Relaxed structures from a DFT study of these cases:
- a 2-atom Ni cluster on bare AlN(10-10)
- a single Ni adatom on bare AlN(10-10)
- a 3-atom Ni cluster on bare AlN(10-10)
- a 4-atom Ni cluster on bare AlN(10-10)
- a 5-atom Ni cluster on bare AlN(10-10)
- a 6-atom Ni cluster on bare AlN(10-10)

They can include metastable forms and reference structures, such as a clean host or a free molecule. Learned potentials proposed many of the starting structures, and made any amorphous part.

A slab (Al48N48Ni4), relaxed in r2SCAN+rVV10 with the first 48 atoms held:
100
Lattice="10.556 0 0 -4.6852 8.7729 0 0 0 27.4" pbc="T T F"
N 8.3 0.931 2
N 0.482 2.393 2
N 3.22 3.856 2
N 5.958 5.318 2
N -1.861 6.78 2
N 0.877 8.242 2
Al 1.306 0.851 2.201
Al 4.044 2.313 2.201
Al 6.782 3.775 2.201
Al -1.037 5.237 2.201
Al 1.701 6.699 2.201
Al 4.439 8.161 2.201
Al 6.656 0.716 2.763
N 3.024 0.928 2.84
Al -1.162 2.178 2.763
N 5.762 2.39 2.84
Al 1.576 3.64 2.763
N -2.057 3.853 2.84
Al 4.313 5.102 2.763
N 0.681 5.315 2.84
Al -3.505 6.564 2.763
N 3.419 6.777 2.84
Al -0.767 8.026 2.763
N -4.399 8.239 2.84
N 6.92 0.221 4.64
N -0.898 1.683 4.64
N 1.84 3.146 4.64
N 4.577 4.608 4.64
N -3.241 6.07 4.64
N -0.503 7.532 4.64
Al -0.01 0.019 4.68
Al 2.728 1.482 4.68
Al 5.466 2.944 4.68
Al -2.352 4.406 4.68
Al 0.386 5.868 4.68
Al 3.124 7.33 4.68
Al 5.277 0.003 5.512
N 1.644 0.218 5.535
Al 8.015 1.465 5.512
N 4.381 1.681 5.535
Al 0.197 2.927 5.512
N 7.119 3.143 5.535
Al 2.935 4.389 5.512
N -0.699 4.605 5.535
Al 5.672 5.852 5.512
N 2.039 6.067 5.535
Al -2.146 7.314 5.512
N 4.776 7.529 5.535
N 8.3 0.958 7.318
Al 4.094 2.203 7.339
N 0.482 2.422 7.343
Al 6.845 3.673 7.339
N 3.204 3.869 7.303
N 5.954 5.338 7.303
Al 1.745 6.579 7.322
N -1.885 6.795 7.343
Al 4.514 8.058 7.323
N 0.855 8.257 7.318
Al 1.365 0.731 7.364
Al -0.971 5.122 7.365
Al 6.633 0.758 8.14
N 3.407 6.799 8.133
N 3.018 0.954 8.245
Al -1.169 2.21 8.196
N 5.751 2.41 8.205
Al 1.59 3.686 8.23
N 8.481 3.872 8.245
Al 4.299 5.129 8.164
Al 7.005 6.578 8.23
Al -0.79 8.05 8.196
N 0.682 5.35 8.252
N 6.127 8.258 8.252
N 6.933 0.196 9.942
N 4.58 4.602 9.9
Al 3.146 7.288 9.899
N -0.879 1.65 10.046
Al 5.46 2.954 10.018
N -0.486 7.497 10.046
Al 2.709 1.457 10.103
N 1.876 3.16 10.062
Al -2.321 4.408 10.103
Al 0.439 5.825 10.134
N 7.283 6.047 10.063
Al 5.867 8.724 10.134
Al 5.27 0.053 10.698
Al 7.977 1.499 10.698
Al 0.161 3.04 10.684
Al -2.219 7.406 10.684
N 1.649 0.189 10.883
N 4.415 1.622 10.883
N 7.149 3.082 10.883
N -0.677 4.584 10.883
N 2.114 6.1 10.896
N 4.707 7.485 10.896
Al 3.03 4.44 10.987
Al 5.577 5.801 10.987
Ni 3.352 6.901 12.255
Ni 4.228 2.791 12.368
Ni 6.282 3.887 12.368
Ni 4.376 4.985 13.073

A slab (Al48N48Ni4), relaxed in r2SCAN+rVV10 with the first 48 atoms held:
100
Lattice="10.556 0 0 -4.6852 8.7729 0 0 0 27.4" pbc="T T F"
N 8.3 0.931 2
N 0.482 2.393 2
N 3.22 3.856 2
N 5.958 5.318 2
N -1.861 6.78 2
N 0.877 8.242 2
Al 1.306 0.851 2.201
Al 4.044 2.313 2.201
Al 6.782 3.775 2.201
Al -1.037 5.237 2.201
Al 1.701 6.699 2.201
Al 4.439 8.161 2.201
Al 6.656 0.716 2.763
N 3.024 0.928 2.84
Al -1.162 2.178 2.763
N 5.762 2.39 2.84
Al 1.576 3.64 2.763
N -2.057 3.853 2.84
Al 4.313 5.102 2.763
N 0.681 5.315 2.84
Al -3.505 6.564 2.763
N 3.419 6.777 2.84
Al -0.767 8.026 2.763
N -4.399 8.239 2.84
N 6.92 0.221 4.64
N -0.898 1.683 4.64
N 1.84 3.146 4.64
N 4.577 4.608 4.64
N -3.241 6.07 4.64
N -0.503 7.532 4.64
Al -0.01 0.019 4.68
Al 2.728 1.482 4.68
Al 5.466 2.944 4.68
Al -2.352 4.406 4.68
Al 0.386 5.868 4.68
Al 3.124 7.33 4.68
Al 5.277 0.003 5.512
N 1.644 0.218 5.535
Al 8.015 1.465 5.512
N 4.381 1.681 5.535
Al 0.197 2.927 5.512
N 7.119 3.143 5.535
Al 2.935 4.389 5.512
N -0.699 4.605 5.535
Al 5.672 5.852 5.512
N 2.039 6.067 5.535
Al -2.146 7.314 5.512
N 4.776 7.529 5.535
N 8.295 0.951 7.301
Al 4.092 2.193 7.33
N 0.459 2.407 7.336
Al 6.854 3.668 7.33
N 3.2 3.87 7.321
N 5.956 5.343 7.321
Al 1.755 6.59 7.341
N -1.86 6.807 7.336
Al 4.499 8.056 7.342
N 0.863 8.258 7.301
Al 1.37 0.734 7.362
Al -0.975 5.119 7.362
Al 4.297 5.133 8.149
Al 6.635 0.755 8.158
N 3.019 0.962 8.246
Al 9.35 2.196 8.217
N 5.742 2.427 8.162
Al 1.551 3.661 8.188
N 8.474 3.875 8.246
N 0.679 5.339 8.245
Al -3.509 6.596 8.188
N 3.414 6.786 8.214
Al -0.758 8.073 8.217
N 6.138 8.255 8.245
N 6.929 0.205 9.88
N 9.641 1.662 10.039
Al 5.485 2.908 9.962
N 1.854 3.111 10.038
N 4.585 4.593 9.982
N -3.22 6.038 10.038
Al 3.119 7.339 10.028
N -0.476 7.534 10.039
Al 0.026 0.024 10.102
Al 2.788 1.437 10.132
Al 8.208 4.331 10.132
Al 0.362 5.841 10.102
Al 0.123 3.022 10.677
Al 2.898 4.459 10.672
Al 5.635 5.921 10.672
Al -2.183 7.428 10.677
Al 5.354 0.041 10.927
N 1.667 0.199 10.881
Al 7.94 1.422 10.928
N 4.45 1.694 10.889
N 7.07 3.093 10.889
N -0.696 4.575 10.881
N 2.058 6.022 10.91
N 4.804 7.488 10.91
Ni 5.961 2.017 12.218
Ni 1.846 7.279 12.324
Ni 3.878 8.363 12.324
Ni 6.826 0.402 13.552

A slab (Al48N48Ni4), relaxed in PBEsol with the first 48 atoms held:
100
Lattice="10.556 0 0 -4.6852 8.7729 0 0 0 27.4" pbc="T T F"
N 8.3 0.931 2
N 0.482 2.393 2
N 3.22 3.856 2
N 5.958 5.318 2
N -1.861 6.78 2
N 0.877 8.242 2
Al 1.306 0.851 2.201
Al 4.044 2.313 2.201
Al 6.782 3.775 2.201
Al -1.037 5.237 2.201
Al 1.701 6.699 2.201
Al 4.439 8.161 2.201
Al 6.656 0.716 2.763
N 3.024 0.928 2.84
Al -1.162 2.178 2.763
N 5.762 2.39 2.84
Al 1.576 3.64 2.763
N -2.057 3.853 2.84
Al 4.313 5.102 2.763
N 0.681 5.315 2.84
Al -3.505 6.564 2.763
N 3.419 6.777 2.84
Al -0.767 8.026 2.763
N -4.399 8.239 2.84
N 6.92 0.221 4.64
N -0.898 1.683 4.64
N 1.84 3.146 4.64
N 4.577 4.608 4.64
N -3.241 6.07 4.64
N -0.503 7.532 4.64
Al -0.01 0.019 4.68
Al 2.728 1.482 4.68
Al 5.466 2.944 4.68
Al -2.352 4.406 4.68
Al 0.386 5.868 4.68
Al 3.124 7.33 4.68
Al 5.277 0.003 5.512
N 1.644 0.218 5.535
Al 8.015 1.465 5.512
N 4.381 1.681 5.535
Al 0.197 2.927 5.512
N 7.119 3.143 5.535
Al 2.935 4.389 5.512
N -0.699 4.605 5.535
Al 5.672 5.852 5.512
N 2.039 6.067 5.535
Al -2.146 7.314 5.512
N 4.776 7.529 5.535
Al 1.383 0.749 7.327
N 8.275 0.948 7.322
N 0.482 2.423 7.322
Al 6.833 3.664 7.348
N 3.222 3.886 7.348
Al -0.973 5.132 7.348
N 5.941 5.331 7.305
N -1.862 6.801 7.305
Al 4.48 8.041 7.327
N 0.85 8.257 7.348
Al 4.105 2.193 7.372
Al 1.767 6.581 7.372
Al -1.186 2.222 8.149
N -4.412 8.264 8.139
Al 6.632 0.738 8.209
Al 1.57 3.672 8.209
N -2.069 3.876 8.226
Al 4.332 5.144 8.246
Al -3.519 6.592 8.162
Al -0.812 8.034 8.246
N 2.995 0.946 8.266
N 5.755 2.419 8.264
N 0.661 5.336 8.264
N 3.42 6.811 8.266
N -0.883 1.654 9.948
N -3.242 6.073 9.898
Al -4.673 8.75 9.907
N 6.935 0.176 10.054
Al 2.744 1.412 10.147
Al 5.452 2.916 10.13
N 1.87 3.108 10.054
Al -2.358 4.417 10.053
N 4.623 4.626 10.087
Al 0.416 5.864 10.13
Al 3.173 7.278 10.147
N -0.544 7.504 10.087
Al 5.202 0.093 10.701
Al 8.014 1.496 10.717
Al 0.172 2.944 10.718
Al 2.901 4.502 10.701
N 1.581 0.184 10.927
N 4.386 1.654 10.92
N 7.154 3.063 10.929
N -0.652 4.531 10.928
N 2.058 6.048 10.921
N 4.84 7.561 10.928
Al 5.784 5.908 11.008
Al -2.254 7.253 11.008
Ni -4.419 8.277 12.183
Ni 6.99 4.299 12.318
Ni -1.586 5.355 12.317
Ni -3.428 6.426 13.155

A slab (Al48N48Ni4), relaxed in rev-vdW-DF2 with the first 48 atoms held:
100
Lattice="10.556 0 0 -4.6852 8.7729 0 0 0 27.4" pbc="T T F"
N 8.3 0.931 2
N 0.482 2.393 2
N 3.22 3.856 2
N 5.958 5.318 2
N -1.861 6.78 2
N 0.877 8.242 2
Al 1.306 0.851 2.201
Al 4.044 2.313 2.201
Al 6.782 3.775 2.201
Al -1.037 5.237 2.201
Al 1.701 6.699 2.201
Al 4.439 8.161 2.201
Al 6.656 0.716 2.763
N 3.024 0.928 2.84
Al -1.162 2.178 2.763
N 5.762 2.39 2.84
Al 1.576 3.64 2.763
N -2.057 3.853 2.84
Al 4.313 5.102 2.763
N 0.681 5.315 2.84
Al -3.505 6.564 2.763
N 3.419 6.777 2.84
Al -0.767 8.026 2.763
N -4.399 8.239 2.84
N 6.92 0.221 4.64
N -0.898 1.683 4.64
N 1.84 3.146 4.64
N 4.577 4.608 4.64
N -3.241 6.07 4.64
N -0.503 7.532 4.64
Al -0.01 0.019 4.68
Al 2.728 1.482 4.68
Al 5.466 2.944 4.68
Al -2.352 4.406 4.68
Al 0.386 5.868 4.68
Al 3.124 7.33 4.68
Al 5.277 0.003 5.512
N 1.644 0.218 5.535
Al 8.015 1.465 5.512
N 4.381 1.681 5.535
Al 0.197 2.927 5.512
N 7.119 3.143 5.535
Al 2.935 4.389 5.512
N -0.699 4.605 5.535
Al 5.672 5.852 5.512
N 2.039 6.067 5.535
Al -2.146 7.314 5.512
N 4.776 7.529 5.535
Al 1.383 0.748 7.333
N 8.276 0.948 7.327
N 0.482 2.422 7.327
N 5.94 5.331 7.312
N -1.862 6.802 7.312
Al 4.481 8.04 7.333
Al 4.104 2.192 7.379
Al 6.832 3.663 7.352
N 3.22 3.885 7.355
Al -0.972 5.132 7.352
Al 1.768 6.582 7.379
N 0.852 8.259 7.355
Al 6.635 0.739 8.223
Al -1.184 2.22 8.163
Al 1.568 3.671 8.223
N -2.069 3.875 8.232
Al -3.517 6.588 8.178
N -4.411 8.261 8.152
N 2.993 0.948 8.28
N 5.754 2.419 8.275
Al 4.329 5.144 8.257
N 0.662 5.337 8.275
N 3.42 6.813 8.28
Al -0.81 8.037 8.257
N -3.24 6.069 9.922
Al -4.67 8.746 9.922
N -0.883 1.655 9.966
N 6.937 0.182 10.078
Al 5.454 2.916 10.145
N 1.863 3.11 10.078
Al -2.355 4.412 10.059
N 4.621 4.625 10.103
Al 0.416 5.863 10.145
N -0.541 7.505 10.102
Al 2.74 1.415 10.169
Al 3.172 7.284 10.169
Al 5.206 0.089 10.74
Al 2.903 4.497 10.74
Al 8.02 1.498 10.765
Al 0.167 2.942 10.765
N 1.577 0.175 10.946
N 4.386 1.653 10.939
N 7.155 3.075 10.942
N -0.663 4.537 10.941
N 2.059 6.048 10.939
N 4.849 7.56 10.946
Al 5.781 5.901 11.03
Al -2.247 7.251 11.03
Ni -4.479 8.388 12.259
Ni 6.983 4.287 12.391
Ni -1.573 5.354 12.391
Ni -3.461 6.484 13.148

A slab (Al48N48Ni4, net moment 2 μB), relaxed in PBEsol with the first 48 atoms held:
100
Lattice="10.556 0 0 -4.6852 8.7729 0 0 0 27.4" pbc="T T F"
N 8.3 0.931 2
N 0.482 2.393 2
N 3.22 3.856 2
N 5.958 5.318 2
N -1.861 6.78 2
N 0.877 8.242 2
Al 1.306 0.851 2.201
Al 4.044 2.313 2.201
Al 6.782 3.775 2.201
Al -1.037 5.237 2.201
Al 1.701 6.699 2.201
Al 4.439 8.161 2.201
Al 6.656 0.716 2.763
N 3.024 0.928 2.84
Al -1.162 2.178 2.763
N 5.762 2.39 2.84
Al 1.576 3.64 2.763
N -2.057 3.853 2.84
Al 4.313 5.102 2.763
N 0.681 5.315 2.84
Al -3.505 6.564 2.763
N 3.419 6.777 2.84
Al -0.767 8.026 2.763
N -4.399 8.239 2.84
N 6.92 0.221 4.64
N -0.898 1.683 4.64
N 1.84 3.146 4.64
N 4.577 4.608 4.64
N -3.241 6.07 4.64
N -0.503 7.532 4.64
Al -0.01 0.019 4.68
Al 2.728 1.482 4.68
Al 5.466 2.944 4.68
Al -2.352 4.406 4.68
Al 0.386 5.868 4.68
Al 3.124 7.33 4.68
Al 5.277 0.003 5.512
N 1.644 0.218 5.535
Al 8.015 1.465 5.512
N 4.381 1.681 5.535
Al 0.197 2.927 5.512
N 7.119 3.143 5.535
Al 2.935 4.389 5.512
N -0.699 4.605 5.535
Al 5.672 5.852 5.512
N 2.039 6.067 5.535
Al -2.146 7.314 5.512
N 4.776 7.529 5.535
N 8.296 0.952 7.303
Al 4.09 2.193 7.335
N 0.457 2.407 7.342
Al 6.855 3.67 7.335
N 3.197 3.871 7.325
N 5.957 5.345 7.325
Al 1.757 6.588 7.348
N -1.858 6.808 7.342
Al 4.5 8.053 7.349
N 0.862 8.257 7.303
Al 1.371 0.731 7.37
Al -0.974 5.117 7.37
Al 6.634 0.756 8.158
Al 9.35 2.193 8.23
N 5.741 2.429 8.169
Al 1.551 3.66 8.202
Al 4.297 5.132 8.16
Al -3.508 6.595 8.202
N 3.414 6.786 8.23
Al -0.755 8.071 8.23
N 3.02 0.964 8.262
N 8.472 3.875 8.262
N 0.679 5.342 8.262
N 6.135 8.256 8.262
N 6.928 0.206 9.88
Al 5.486 2.907 9.973
N 4.585 4.592 9.992
Al 3.12 7.337 10.048
Al 0.026 0.023 10.125
Al 2.789 1.434 10.15
N 9.633 1.66 10.06
N 1.853 3.107 10.051
Al 8.209 4.328 10.15
Al 0.363 5.84 10.125
N -3.216 6.037 10.05
N -0.47 7.539 10.06
Al 0.12 3.024 10.695
Al 2.901 4.453 10.697
Al 5.639 5.915 10.697
Al -2.183 7.431 10.694
Al 5.364 0.046 10.943
N 1.664 0.205 10.916
Al 7.931 1.417 10.943
N 4.448 1.7 10.922
N 7.066 3.098 10.922
N -0.699 4.58 10.916
N 4.808 7.488 10.95
N 2.056 6.018 10.95
Ni 5.965 2.01 12.206
Ni 1.867 7.294 12.319
Ni 3.854 8.355 12.318
Ni 6.822 0.408 13.543

A slab (Al48N48Ni4, net moment 2 μB), relaxed in rev-vdW-DF2 with the first 48 atoms held:
100
Lattice="10.556 0 0 -4.6852 8.7729 0 0 0 27.4" pbc="T T F"
N 8.3 0.931 2
N 0.482 2.393 2
N 3.22 3.856 2
N 5.958 5.318 2
N -1.861 6.78 2
N 0.877 8.242 2
Al 1.306 0.851 2.201
Al 4.044 2.313 2.201
Al 6.782 3.775 2.201
Al -1.037 5.237 2.201
Al 1.701 6.699 2.201
Al 4.439 8.161 2.201
Al 6.656 0.716 2.763
N 3.024 0.928 2.84
Al -1.162 2.178 2.763
N 5.762 2.39 2.84
Al 1.576 3.64 2.763
N -2.057 3.853 2.84
Al 4.313 5.102 2.763
N 0.681 5.315 2.84
Al -3.505 6.564 2.763
N 3.419 6.777 2.84
Al -0.767 8.026 2.763
N -4.399 8.239 2.84
N 6.92 0.221 4.64
N -0.898 1.683 4.64
N 1.84 3.146 4.64
N 4.577 4.608 4.64
N -3.241 6.07 4.64
N -0.503 7.532 4.64
Al -0.01 0.019 4.68
Al 2.728 1.482 4.68
Al 5.466 2.944 4.68
Al -2.352 4.406 4.68
Al 0.386 5.868 4.68
Al 3.124 7.33 4.68
Al 5.277 0.003 5.512
N 1.644 0.218 5.535
Al 8.015 1.465 5.512
N 4.381 1.681 5.535
Al 0.197 2.927 5.512
N 7.119 3.143 5.535
Al 2.935 4.389 5.512
N -0.699 4.605 5.535
Al 5.672 5.852 5.512
N 2.039 6.067 5.535
Al -2.146 7.314 5.512
N 4.776 7.529 5.535
N 8.295 0.953 7.311
Al 4.092 2.192 7.343
N 0.459 2.409 7.347
Al 6.855 3.668 7.342
N 3.199 3.871 7.331
N 5.956 5.344 7.331
N -1.86 6.808 7.347
N 0.862 8.258 7.311
Al 1.371 0.732 7.375
Al -0.974 5.117 7.375
Al 1.757 6.588 7.354
Al 4.5 8.053 7.354
Al 6.636 0.754 8.177
Al 9.352 2.194 8.241
N 5.742 2.428 8.186
Al 1.553 3.659 8.214
Al 4.298 5.13 8.175
Al -3.508 6.593 8.214
N 3.414 6.786 8.239
Al -0.758 8.07 8.241
N 3.019 0.963 8.273
N 8.473 3.876 8.273
N 0.678 5.341 8.272
N 6.137 8.256 8.272
N 6.93 0.203 9.908
Al 5.488 2.903 9.999
N 4.586 4.592 10.015
Al 0.027 0.02 10.139
N 9.639 1.659 10.074
N 1.855 3.109 10.07
Al 0.365 5.838 10.139
N -3.219 6.037 10.07
Al 3.121 7.334 10.062
N -0.472 7.534 10.075
Al 2.789 1.435 10.168
Al 8.209 4.329 10.168
Al 0.125 3.017 10.732
Al 2.903 4.451 10.735
Al 5.639 5.912 10.735
Al -2.18 7.423 10.732
N 1.665 0.201 10.934
N 4.45 1.693 10.937
N 7.07 3.092 10.937
N -0.697 4.577 10.934
Al 5.359 0.04 10.965
Al 7.939 1.418 10.965
N 2.057 6.024 10.965
N 4.802 7.491 10.965
Ni 5.973 1.994 12.287
Ni 1.849 7.287 12.383
Ni 3.868 8.365 12.383
Ni 6.826 0.396 13.659

A slab (Al48N48Ni5, net moment 2 μB), relaxed in r2SCAN+rVV10 with the first 48 atoms held:
101
Lattice="10.556 0 0 -4.6852 8.7729 0 0 0 27.4" pbc="T T F"
N 8.3 0.931 2
N 0.482 2.393 2
N 3.22 3.856 2
N 5.958 5.318 2
N -1.861 6.78 2
N 0.877 8.242 2
Al 1.306 0.851 2.201
Al 4.044 2.313 2.201
Al 6.782 3.775 2.201
Al -1.037 5.237 2.201
Al 1.701 6.699 2.201
Al 4.439 8.161 2.201
Al 6.656 0.716 2.763
N 3.024 0.928 2.84
Al -1.162 2.178 2.763
N 5.762 2.39 2.84
Al 1.576 3.64 2.763
N -2.057 3.853 2.84
Al 4.313 5.102 2.763
N 0.681 5.315 2.84
Al -3.505 6.564 2.763
N 3.419 6.777 2.84
Al -0.767 8.026 2.763
N -4.399 8.239 2.84
N 6.92 0.221 4.64
N -0.898 1.683 4.64
N 1.84 3.146 4.64
N 4.577 4.608 4.64
N -3.241 6.07 4.64
N -0.503 7.532 4.64
Al -0.01 0.019 4.68
Al 2.728 1.482 4.68
Al 5.466 2.944 4.68
Al -2.352 4.406 4.68
Al 0.386 5.868 4.68
Al 3.124 7.33 4.68
Al 5.277 0.003 5.512
N 1.644 0.218 5.535
Al 8.015 1.465 5.512
N 4.381 1.681 5.535
Al 0.197 2.927 5.512
N 7.119 3.143 5.535
Al 2.935 4.389 5.512
N -0.699 4.605 5.535
Al 5.672 5.852 5.512
N 2.039 6.067 5.535
Al -2.146 7.314 5.512
N 4.776 7.529 5.535
Al 1.365 0.742 7.34
N 8.286 0.948 7.305
N 0.477 2.413 7.3
Al 6.833 3.662 7.334
N 3.199 3.87 7.342
Al -0.97 5.132 7.332
N 5.943 5.337 7.321
Al 1.768 6.586 7.349
N -1.865 6.801 7.316
Al 4.499 8.053 7.342
N 0.864 8.265 7.331
Al 4.103 2.195 7.36
Al 6.649 0.756 8.193
N 2.997 0.951 8.242
Al -1.178 2.221 8.154
N 5.754 2.426 8.243
Al 1.536 3.646 8.223
N -2.074 3.887 8.188
Al 4.298 5.123 8.188
N 0.669 5.332 8.22
Al -3.51 6.598 8.176
N 3.423 6.801 8.243
Al -0.796 8.057 8.203
N -4.405 8.251 8.219
N -0.874 1.672 9.884
Al 0.03 0.019 10.035
N 6.927 0.194 10.008
Al 8.195 4.365 10.001
N 7.306 6.048 9.982
N -0.492 7.506 10.017
Al 2.752 1.448 10.11
Al 5.5 2.896 10.123
N 1.807 3.107 10.06
N 4.596 4.587 10.053
Al 0.443 5.861 10.052
Al 3.113 7.298 10.095
Al 5.219 0.11 10.662
Al 2.859 4.469 10.675
Al 5.628 5.96 10.683
Al 8.067 1.456 10.804
N -0.685 4.593 10.816
N 1.701 0.119 10.931
N 4.395 1.658 10.879
N 7.173 3.099 10.883
N 2.06 6.034 10.874
Al -2.125 7.241 10.921
N 4.784 7.534 10.945
Al 0.099 2.873 10.976
Ni 9.299 0.092 12.345
Ni 0.81 1.058 12.302
Ni -1.3 5.241 12.394
Ni 8.314 3.105 12.48
Ni -0.774 1.951 13.656

A slab (Al48N48Ni5, net moment 4 μB), relaxed in r2SCAN+rVV10 with the first 48 atoms held:
101
Lattice="10.556 0 0 -4.6852 8.7729 0 0 0 27.4" pbc="T T F"
N 8.3 0.931 2
N 0.482 2.393 2
N 3.22 3.856 2
N 5.958 5.318 2
N -1.861 6.78 2
N 0.877 8.242 2
Al 1.306 0.851 2.201
Al 4.044 2.313 2.201
Al 6.782 3.775 2.201
Al -1.037 5.237 2.201
Al 1.701 6.699 2.201
Al 4.439 8.161 2.201
Al 6.656 0.716 2.763
N 3.024 0.928 2.84
Al -1.162 2.178 2.763
N 5.762 2.39 2.84
Al 1.576 3.64 2.763
N -2.057 3.853 2.84
Al 4.313 5.102 2.763
N 0.681 5.315 2.84
Al -3.505 6.564 2.763
N 3.419 6.777 2.84
Al -0.767 8.026 2.763
N -4.399 8.239 2.84
N 6.92 0.221 4.64
N -0.898 1.683 4.64
N 1.84 3.146 4.64
N 4.577 4.608 4.64
N -3.241 6.07 4.64
N -0.503 7.532 4.64
Al -0.01 0.019 4.68
Al 2.728 1.482 4.68
Al 5.466 2.944 4.68
Al -2.352 4.406 4.68
Al 0.386 5.868 4.68
Al 3.124 7.33 4.68
Al 5.277 0.003 5.512
N 1.644 0.218 5.535
Al 8.015 1.465 5.512
N 4.381 1.681 5.535
Al 0.197 2.927 5.512
N 7.119 3.143 5.535
Al 2.935 4.389 5.512
N -0.699 4.605 5.535
Al 5.672 5.852 5.512
N 2.039 6.067 5.535
Al -2.146 7.314 5.512
N 4.776 7.529 5.535
Al 1.372 0.747 7.33
N 8.284 0.949 7.312
N 0.477 2.416 7.311
Al 6.837 3.666 7.337
N 3.208 3.878 7.344
Al -0.975 5.13 7.337
N 5.941 5.332 7.304
N -1.863 6.801 7.304
Al 4.489 8.05 7.33
N 0.864 8.266 7.345
Al 4.109 2.199 7.356
Al 1.758 6.582 7.355
Al 6.654 0.755 8.211
N 3.005 0.947 8.234
Al -1.18 2.212 8.168
N 5.76 2.425 8.247
Al 1.544 3.662 8.212
N -2.067 3.872 8.204
Al 4.317 5.136 8.211
N 0.655 5.334 8.245
Al -3.521 6.596 8.152
N 3.412 6.803 8.232
Al -0.799 8.041 8.215
N -4.411 8.263 8.181
N -0.896 1.68 9.934
N 7.324 6.042 9.891
Al 0.001 0.003 9.973
N 6.941 0.217 10.047
N 1.839 3.118 10.045
Al -2.324 4.37 10.015
Al 2.768 1.458 10.079
Al 5.48 2.902 10.106
N 4.615 4.601 10.054
Al 0.41 5.834 10.105
Al 3.112 7.292 10.074
N -0.522 7.497 10.053
Al 5.215 0.098 10.67
Al 2.887 4.493 10.669
N 1.651 0.177 10.866
Al 8.076 1.464 10.915
N 4.396 1.653 10.882
Al 0.171 2.875 10.912
N 7.156 3.103 10.948
N -0.671 4.54 10.942
Al 5.733 5.896 10.871
N 2.054 6.042 10.877
Al -2.215 7.261 10.91
N 4.796 7.51 10.856
Ni -1.604 5.408 12.346
Ni 0.794 0.895 12.371
Ni 6.985 4.334 12.391
Ni 4.678 8.603 12.378
Ni 6.944 6.549 12.973

A slab (Al48N48Ni5), relaxed in r2SCAN+rVV10 with the first 48 atoms held:
101
Lattice="10.556 0 0 -4.6852 8.7729 0 0 0 27.4" pbc="T T F"
N 8.3 0.931 2
N 0.482 2.393 2
N 3.22 3.856 2
N 5.958 5.318 2
N -1.861 6.78 2
N 0.877 8.242 2
Al 1.306 0.851 2.201
Al 4.044 2.313 2.201
Al 6.782 3.775 2.201
Al -1.037 5.237 2.201
Al 1.701 6.699 2.201
Al 4.439 8.161 2.201
Al 6.656 0.716 2.763
N 3.024 0.928 2.84
Al -1.162 2.178 2.763
N 5.762 2.39 2.84
Al 1.576 3.64 2.763
N -2.057 3.853 2.84
Al 4.313 5.102 2.763
N 0.681 5.315 2.84
Al -3.505 6.564 2.763
N 3.419 6.777 2.84
Al -0.767 8.026 2.763
N -4.399 8.239 2.84
N 6.92 0.221 4.64
N -0.898 1.683 4.64
N 1.84 3.146 4.64
N 4.577 4.608 4.64
N -3.241 6.07 4.64
N -0.503 7.532 4.64
Al -0.01 0.019 4.68
Al 2.728 1.482 4.68
Al 5.466 2.944 4.68
Al -2.352 4.406 4.68
Al 0.386 5.868 4.68
Al 3.124 7.33 4.68
Al 5.277 0.003 5.512
N 1.644 0.218 5.535
Al 8.015 1.465 5.512
N 4.381 1.681 5.535
Al 0.197 2.927 5.512
N 7.119 3.143 5.535
Al 2.935 4.389 5.512
N -0.699 4.605 5.535
Al 5.672 5.852 5.512
N 2.039 6.067 5.535
Al -2.146 7.314 5.512
N 4.776 7.529 5.535
Al 1.364 0.734 7.347
N 8.284 0.946 7.292
N 0.479 2.415 7.292
Al 6.839 3.663 7.348
N 3.212 3.875 7.322
Al -0.976 5.127 7.348
N 5.947 5.335 7.328
N -1.869 6.798 7.328
Al 4.503 8.048 7.347
N 0.865 8.259 7.322
Al 4.105 2.195 7.357
Al 1.765 6.582 7.357
Al -1.192 2.233 8.125
Al 6.644 0.756 8.176
N 3.007 0.935 8.239
N 5.752 2.427 8.241
Al 1.548 3.672 8.177
N -2.083 3.902 8.234
Al 4.3 5.124 8.189
N 0.656 5.343 8.241
Al -3.511 6.576 8.188
N 3.423 6.795 8.239
Al -0.778 8.049 8.189
N -4.398 8.236 8.24
N -0.889 1.666 9.828
N 6.915 0.183 9.961
N 1.874 3.129 9.961
Al -0.018 0.036 10.062
Al 2.766 1.48 10.094
Al 5.506 2.9 10.129
Al -2.316 4.339 10.123
N 4.603 4.596 10.051
Al 0.399 5.81 10.128
N -3.232 6.052 10.062
Al 3.104 7.298 10.094
N -0.507 7.504 10.051
Al 5.236 0.117 10.669
Al 2.863 4.487 10.669
Al 5.606 5.977 10.704
Al -2.213 7.438 10.704
Al 8.064 1.44 10.761
Al 0.19 2.872 10.762
N 4.399 1.657 10.88
N 7.152 3.085 10.936
N -0.67 4.545 10.936
N 2.049 6.04 10.879
N 1.636 0.237 10.959
N 4.765 7.546 10.96
Ni 9.163 0.138 12.391
Ni 0.661 1.234 12.391
Ni 7.925 2.549 12.704
Ni -0.655 3.605 12.704
Ni -0.911 1.707 14.034
